Relaxed crystal structures

HfBeBi (P4/nmm), relaxed in r2SCAN+rVV10:
{"group": "P4/nmm", "origin": 2, "cell": {"a": 4.002, "c": 7.546}, "sites": [["Be", "2a", 0.75, 0.25, 0], ["Hf", "2c", 0.25, 0.25, 0.2163], ["Bi", "2c", 0.25, 0.25, 0.6426]]}

YBeBi (Cmcm), relaxed in r2SCAN+rVV10:
{"group": "Cmcm", "cell": {"a": 4.325, "b": 18.627, "c": 3.641}, "sites": [["Y", "4c", 0, 0.0874, 0.25], ["Be", "4c", 0, 0.4686, 0.25], ["Bi", "4c", 0, 0.3282, 0.25]]}

LiAcBi (P-6m2), relaxed in PBEsol:
{"group": "P-6m2", "cell": {"a": 4.683, "c": 4.567}, "sites": [["Li", "1a", 0, 0, 0], ["Ac", "1d", "1/3", "2/3", 0.5], ["Bi", "1e", "2/3", "1/3", 0]]}
